Relaxed structures from a DFT study of an O vacancy near the interface of SiO2 on the polar faces of GaN

They can include metastable forms and reference structures, such as a clean host or a free molecule. Learned potentials proposed many of the starting structures, and made any amorphous part.

A periodic cell (Ga158H12N150O145Si66, charge -1, net moment 1 μB), relaxed in HSE06:
531
Lattice="11.0371 11.4701 0 -11.9201 11.4701 0 0.483 -0.349 25.1699" pbc="T T T"
N -9.174 8.865 0.447
N 2.305 8.866 0.446
N -3.016 7.224 0.512
N -3.464 18.692 0.521
N -6.882 11.133 0.618
N 4.594 11.133 0.617
N -2.094 4.202 0.708
N 3.224 5.75 0.73
N 0.121 6.498 0.732
N -6.063 8.031 0.697
N 5.41 8.03 0.704
N -2.539 15.67 0.709
N 5.809 16.368 0.745
N 2.784 17.22 0.722
N -0.323 17.965 0.73
N -0.765 9.583 0.833
N -5.672 16.366 0.756
N -1.209 21.051 0.835
N -1.164 1.205 0.915
N 1.012 3.486 0.862
N -3.756 10.371 0.855
N 7.721 10.37 0.856
N -10.029 11.946 0.862
N 1.452 11.948 0.85
N -1.606 12.675 0.912
N -4.722 13.412 0.909
N 6.759 13.413 0.903
N 0.57 14.955 0.856
N -7.806 14.208 0.978
N 3.672 14.207 0.967
Ga -7.402 9.367 1.229
Ga 4.072 9.367 1.232
Ga -3.463 5.453 1.27
Ga 1.883 7.081 1.28
Ga -1.22 7.757 1.267
Ga -4.275 8.565 1.335
Ga 7.198 8.565 1.339
Ga -10.448 10.104 1.329
Ga 1.032 10.107 1.327
Ga -3.906 16.917 1.277
Ga 1.441 18.548 1.272
Ga -1.665 19.223 1.264
Ga -2.499 2.451 1.445
Ga 2.766 4.011 1.449
Ga -0.353 4.758 1.376
Ga 4.999 6.218 1.384
Ga -5.159 11.601 1.402
Ga 6.318 11.602 1.396
Ga -8.199 12.37 1.367
Ga 3.278 12.371 1.365
Ga -2.941 13.918 1.448
Ga 2.324 15.481 1.439
Ga -0.797 16.223 1.374
Ga 4.56 17.69 1.374
Ga 0.564 1.721 1.509
Ga -2.021 10.907 1.503
Ga 9.456 10.906 1.502
Ga 0.124 13.189 1.504
Ga -6.038 14.671 1.54
Ga 5.44 14.675 1.526
N -7.382 9.336 3.223
N 4.092 9.334 3.227
N 1.46 18.536 3.248
N -1.668 19.263 3.248
N -0.328 4.744 3.329
N -3.413 5.517 3.256
N -6.485 6.276 3.31
N 4.989 6.272 3.321
N 1.901 7.066 3.258
N -1.223 7.797 3.252
N -4.281 8.556 3.284
N 7.192 8.552 3.286
N -10.454 10.087 3.285
N 1.024 10.088 3.285
N -8.238 12.378 3.341
N 3.239 12.376 3.336
N -0.773 16.209 3.326
N -3.858 16.98 3.262
N 0.586 1.696 3.426
N -2.522 2.458 3.393
N 2.771 3.995 3.379
N -2.056 10.864 3.421
N 9.421 10.863 3.422
N -5.161 11.608 3.357
N 6.314 11.608 3.35
N 0.145 13.163 3.42
N -2.963 13.923 3.393
N -6.046 14.676 3.449
N 5.433 14.68 3.435
N 2.329 15.466 3.368
Ga 0.122 6.545 3.917
Ga -2.966 7.281 3.947
Ga -6.057 8.069 3.926
Ga 5.415 8.066 3.931
Ga -9.125 8.834 3.933
Ga 2.349 8.836 3.942
Ga 2.78 17.261 3.943
Ga -0.318 18.01 3.904
Ga -3.411 18.744 3.943
Ga -1.187 1.188 4.03
Ga 1.003 3.493 4.006
Ga -2.1 4.261 3.97
Ga -5.156 5.017 3.979
Ga 3.218 5.789 3.958
Ga -0.734 9.562 3.963
Ga -3.833 10.333 3.986
Ga 7.639 10.331 3.976
Ga -6.928 11.097 3.969
Ga 4.546 11.096 3.966
Ga -10.005 11.864 3.972
Ga 1.471 11.864 3.975
Ga -1.627 12.656 4.036
Ga -4.719 13.387 4.027
Ga 6.754 13.389 4.011
Ga -7.831 14.167 4.012
Ga 3.648 14.167 3.999
Ga 0.561 14.958 4.001
Ga -2.544 15.721 3.975
Ga -5.601 16.483 3.991
Ga -1.175 21.027 3.951
N 1.003 3.479 5.934
N -2.099 4.262 5.917
N -5.161 5.02 5.921
N 3.233 5.78 5.9
N 0.131 6.543 5.886
N -2.962 7.295 5.906
N -6.039 8.07 5.892
N 5.43 8.063 5.898
N -9.12 8.846 5.889
N 2.353 8.846 5.9
N -0.727 9.578 5.91
N -3.827 10.34 5.934
N 7.643 10.334 5.926
N -6.923 11.105 5.927
N 4.553 11.102 5.923
N -10.019 11.866 5.92
N 1.458 11.866 5.921
N 6.744 13.4 5.942
N 3.65 14.177 5.939
N 0.564 14.946 5.926
N -2.546 15.719 5.921
N -5.609 16.485 5.933
N 2.799 17.256 5.882
N -0.308 18.01 5.869
N -3.41 18.756 5.902
N -1.166 21.042 5.899
N -1.185 1.178 5.972
N -1.623 12.647 5.972
N -4.728 13.4 5.959
N -7.833 14.179 5.957
Ga -2.531 2.469 6.538
Ga -0.323 4.753 6.538
Ga 1.911 7.056 6.514
Ga 9.421 10.833 6.546
Ga 5.428 14.704 6.55
Ga 2.325 15.482 6.534
Ga -0.767 16.218 6.524
Ga 1.473 18.525 6.498
Ga -1.644 19.274 6.534
Ga 0.603 1.688 6.57
Ga 2.759 4.01 6.56
Ga -3.415 5.529 6.597
Ga -6.481 6.291 6.564
Ga 4.991 6.284 6.576
Ga -1.2 7.818 6.559
Ga -4.278 8.568 6.582
Ga 7.194 8.557 6.571
Ga -7.356 9.325 6.574
Ga 4.116 9.325 6.577
Ga -10.455 10.094 6.575
Ga 1.016 10.1 6.596
Ga -2.052 10.845 6.583
Ga -5.15 11.611 6.578
Ga 6.321 11.613 6.565
Ga -8.261 12.377 6.557
Ga 3.215 12.379 6.553
Ga 0.156 13.155 6.584
Ga -2.958 13.923 6.575
Ga -6.048 14.697 6.564
Ga -3.857 16.985 6.6
N 1.936 7.059 8.439
N 1.495 18.534 8.421
N 0.617 1.681 8.524
N 2.729 4.023 8.497
N -0.327 4.735 8.479
N -6.468 6.292 8.52
N 4.999 6.28 8.535
N -1.204 7.829 8.511
N -4.264 8.575 8.539
N 7.206 8.564 8.532
N -7.341 9.326 8.541
N 4.136 9.325 8.546
N -10.454 10.103 8.547
N -2.029 10.842 8.524
N 9.443 10.824 8.491
N -5.142 11.616 8.521
N 6.337 11.62 8.516
N -8.271 12.384 8.502
N 3.217 12.387 8.492
N 0.181 13.158 8.525
N -2.965 13.912 8.504
N 8.494 13.938 8.462
N -6.06 14.704 8.507
N 5.425 14.715 8.491
N 2.311 15.504 8.457
N -0.777 16.211 8.454
N -1.654 19.283 8.48
N -3.43 5.527 8.556
N 1.016 10.109 8.563
N -3.876 16.98 8.561
Ga 0.163 6.545 9.013
Ga 9.837 12.656 9.012
Ga 3.625 14.214 9.042
Ga -0.275 18.007 8.991
Ga -2.095 4.236 9.13
Ga 2.335 8.816 9.144
Ga -6.917 11.146 9.116
Ga 4.555 11.148 9.114
Ga -1.603 12.645 9.14
Ga -4.736 13.416 9.143
Ga 6.735 13.43 9.123
Ga -7.857 14.208 9.059
Ga 0.563 14.964 9.145
Ga -2.529 15.688 9.141
Ga 1.906 20.279 9.141
Ga 0.986 3.476 9.184
Ga 3.223 5.786 9.178
Ga -2.954 7.304 9.208
Ga -6 8.043 9.205
Ga 5.468 8.034 9.203
Ga -3.782 10.361 9.207
Ga 7.682 10.35 9.16
Ga -10.002 11.874 9.226
Ga 1.478 11.889 9.246
Ga -5.646 16.461 9.243
Ga 5.836 16.471 9.233
Ga 2.792 17.261 9.15
Ga -3.399 18.758 9.193
Ga -1.166 21.023 9.2
Ga -0.736 9.587 9.272
N 0.227 6.541 10.879
N 9.803 12.667 10.888
N -7.924 14.24 10.94
N 3.575 14.247 10.92
N -0.215 18.033 10.854
N -1.581 12.661 11.026
N -2.11 4.216 11.065
N 3.236 5.776 11.099
N -9.088 8.823 11.09
N 2.39 8.809 11.091
N -3.733 10.382 11.126
N 7.752 10.376 11.105
N -6.944 11.169 11.077
N 4.56 11.162 11.086
N -4.783 13.42 11.082
N 6.7 13.436 11.07
N 0.53 15.017 11.091
N -2.544 15.671 11.078
N 2.817 17.278 11.063
N 0.907 3.445 11.203
N -2.952 7.285 11.184
N -5.982 8.065 11.219
N 5.492 8.057 11.22
N 5.792 16.441 11.244
N -3.404 18.743 11.168
N -1.129 20.97 11.227
N -0.689 9.528 11.296
N -9.986 11.882 11.287
N 1.534 11.887 11.255
N -5.698 16.431 11.254
Ga -7.326 9.365 11.465
Ga 4.143 9.359 11.452
Ga -0.367 4.861 11.606
Ga -0.783 16.332 11.572
Ga 0.448 1.589 11.68
Ga -1.115 7.642 11.673
Ga 9.546 10.918 11.664
Ga -5.11 11.621 11.719
Ga 6.368 11.639 11.685
Ga -8.161 12.523 11.724
Ga 3.317 12.533 11.713
Ga -2.96 13.861 11.693
Ga 8.491 13.898 11.659
Ga -6.183 14.583 11.706
Ga 5.291 14.602 11.702
Ga 2.306 15.512 11.738
Ga -1.569 19.08 11.658
Ga 2.729 4.008 11.78
Ga -3.445 5.468 11.764
Ga 1.905 7.016 11.781
Ga -3.886 16.913 11.758
Ga 1.469 18.484 11.757
Ga -4.195 8.648 11.886
Ga 7.279 8.624 11.867
Ga 1.112 10.066 11.898
Ga 0.121 13.22 11.855
Ga 4.483 17.758 11.943
Ga 0.65 21.503 11.912
Ga 4.919 6.275 11.962
Ga -1.955 10.956 11.99
O -1.285 17.495 13.042
O -0.834 6.023 13.075
O 10.503 11.785 13.176
O -7.062 13.477 13.185
O 4.438 13.501 13.177
H 2.741 3.938 13.309
H 1.696 6.928 13.295
H 2.347 15.442 13.267
H 1.252 18.372 13.267
O -5.441 11.121 13.406
O 6.202 11.299 13.422
O -3.198 13.346 13.424
O 8.501 13.453 13.418
O -3.74 16.77 13.549
O -3.284 5.282 13.55
O -4.11 8.873 13.703
O 7.412 8.942 13.659
O 1.446 9.745 13.658
O 0.925 21.142 13.662
O 4.764 6.402 13.791
O 4.302 17.821 13.769
Si -2.344 12.162 14.131
Si -1.87 5.553 14.243
Si 9.374 12.385 14.24
Si -2.298 16.969 14.211
Si -4.569 10.245 14.437
Si 7.067 10.352 14.381
O 8.482 11.12 14.742
Si -7.002 13.833 14.789
Si 4.5 13.857 14.781
O -1.784 15.577 14.829
Si -9.192 9.425 14.943
Si 2.342 9.462 14.949
O -5.915 15.054 14.861
O 5.614 15.053 14.862
O 2.671 19.506 14.927
O -1.354 4.225 14.982
O 3.093 8.03 14.987
O -8.097 10.63 14.982
O 3.53 10.58 14.957
O -3.279 11.114 14.964
Si 3.905 6.641 15.138
Si 3.429 18.086 15.099
O -1.338 12.947 15.183
O 2.818 5.43 15.324
O -1.876 6.786 15.293
O -8.451 14.319 15.317
O 3.062 14.352 15.312
O 2.309 16.899 15.288
O -2.27 18.162 15.307
O -0.906 1.654 15.461
O 0.515 14.814 15.584
O 0.959 3.475 15.699
O -5.59 10.075 15.699
O 6.091 10.213 15.681
O -6.546 12.59 15.706
O 4.954 12.624 15.712
Si -1.055 14.454 15.738
Si -0.606 3.174 15.942
Si 2.478 3.972 15.928
Si 1.985 15.421 15.872
O -4.136 5.777 16.029
Si -6.874 11.019 15.974
Si 4.721 11.037 15.956
O -4.563 17.231 16.039
Si -5.178 15.712 16.146
Si 6.316 15.721 16.159
O 1.47 9.581 16.293
O 1.002 20.934 16.306
Si -2.994 6.879 16.44
Si -3.404 18.326 16.428
O -6.741 6.696 16.511
O 4.773 6.719 16.553
O 8.171 8.436 16.62
O -3.347 8.446 16.673
O -4.069 14.669 16.656
O 7.441 14.708 16.708
O -1.048 9.824 16.841
O -1.48 21.298 16.881
O -1.606 14.564 17.287
O -6.325 15.835 17.289
O 5.156 15.837 17.288
O -1.154 3.298 17.481
O 2.623 4.05 17.514
Si -2.522 9.591 17.481
Si 0.427 9.567 17.494
Si 8.957 9.574 17.481
O -7.349 10.795 17.502
O 4.233 10.76 17.473
O 2.065 15.535 17.464
Si -0.01 21.01 17.526
O -3.476 10.872 17.697
O 8.036 10.889 17.68
Si 4.786 17.326 17.828
Si 5.259 5.851 17.858
O -2.407 6.397 17.869
O -2.812 17.896 17.867
Si -2.684 3.141 18.049
Si -3.102 14.543 17.952
O 0.493 8.14 18.283
O 0.027 19.606 18.35
O -10.612 10.76 18.521
O 0.825 10.769 18.523
O -4.926 6.346 18.681
O 6.604 6.3 18.7
O -3.394 13.202 18.788
O 8.11 13.218 18.812
Si 2.717 4.812 18.913
O 4.053 5.736 18.927
Si 2.24 16.27 18.87
O 3.566 17.205 18.872
O 9.291 9.114 19.002
O -2.129 9.16 19.002
Si 4.402 11.245 19.006
Si -7.111 11.259 19.029
Si -3.98 11.716 18.991
Si 7.525 11.725 18.986
O -3.484 15.732 19.002
Si -3.769 17.329 19.041
O -3.155 4.293 19.1
Si -3.389 5.9 19.059
O 1.434 5.767 19.161
O -5.567 11.696 19.159
O 5.937 11.709 19.159
O 0.969 17.219 19.191
O -7.984 12.598 19.302
O 3.501 12.57 19.255
Si 0.957 7.259 19.565
Si 0.52 18.713 19.609
O 2.407 15.059 19.906
O 2.813 3.607 19.967
O -7.51 10.013 20.011
O 3.982 10.005 19.989
Si -10.777 11.265 20.058
Si 0.699 11.283 20.058
O 2.238 7.987 20.224
O 1.813 19.438 20.25
O 1.598 1.328 20.318
Si 9.373 10.028 20.341
Si -2.091 10.065 20.349
O -3.384 11.025 20.337
O 8.103 11.017 20.33
O 1.176 12.81 20.301
Si -8.855 13.527 20.308
Si 2.651 13.515 20.267
O -2.917 6.566 20.446
O 10.641 11.019 20.458
O -0.836 11.069 20.493
O -3.31 17.957 20.452
O -0.285 7.091 20.618
O -0.703 18.548 20.679
Si -8.652 9.315 20.938
Si 2.831 9.322 20.919
O -9.868 10.371 21.04
O 1.624 10.388 21.026
Si -1.745 7.322 21.273
Si -2.181 18.76 21.292
O -2.038 8.905 21.456
O -2.502 20.341 21.451
O 3.51 13.635 21.629
O -8.004 13.643 21.675
O 3.225 8.894 22.441
O -6.578 11.518 22.353
O 4.899 11.508 22.352
O -8.254 8.903 22.463
O -1.846 6.743 22.808
Si -7.105 12.954 22.809
Si 4.381 12.954 22.79
O -2.29 18.202 22.832
O -5.756 8.972 23.424
O 5.718 8.97 23.429
O 4.93 4.506 23.509
O 1.122 7.658 23.535
O 5.593 13.728 23.544
O 4.486 15.969 23.503
O 0.675 19.127 23.542
O -1.678 2.245 23.623
O -3.113 4.413 23.643
O -0.419 4.614 23.552
O 2.336 5.056 23.576
O -5.896 13.73 23.563
O -2.127 13.712 23.625
O -3.559 15.881 23.649
O -0.86 16.075 23.554
O 1.895 16.53 23.568
O -4.504 6.577 23.665
O 6.968 6.576 23.673
O 0.68 12.651 23.742
O 1.124 1.184 23.75
O 4.27 6.93 23.826
O -3.158 8.647 23.838
O 8.318 8.644 23.843
Si 2.303 8.7 23.782
Ga -5.874 10.713 23.793
O -1.57 10.659 23.838
Ga 5.601 10.711 23.795
O 9.907 10.66 23.838
O -4.13 11.23 23.821
O 7.346 11.228 23.822
O 3.838 18.397 23.82
Si 1.852 20.171 23.794
Ga 0.772 5.907 23.944
Si -2.951 7.062 23.943
O -9.808 10.209 23.881
O 1.69 10.212 23.868
O 3.251 12.539 23.944
Ga 0.327 17.373 23.941
O -8.222 12.518 23.968
Ga -5.319 15.483 23.975
Ga 6.163 15.482 23.963
Si -3.4 18.53 23.956
Ga -0.621 0.899 24.113
Si -1.681 3.781 24.055
Si 3.782 5.399 24.106
Si -5.739 7.573 24.101
Si 5.733 7.571 24.108
Ga -1.064 12.368 24.11
Si -2.126 15.248 24.058
Si 3.343 16.869 24.098
Si -3.032 10.177 24.259
Si 8.444 10.175 24.26
Si -9.601 11.754 24.277
Si 1.882 11.759 24.264
H 1.506 3.083 25.011
H -0.339 9.352 24.988
H 7.218 13.026 25.049
H 1.06 14.551 25.004
H -0.781 20.822 24.99
H -4.266 13.026 25.055
H -7.244 13.875 25.134
H 4.228 13.869 25.122
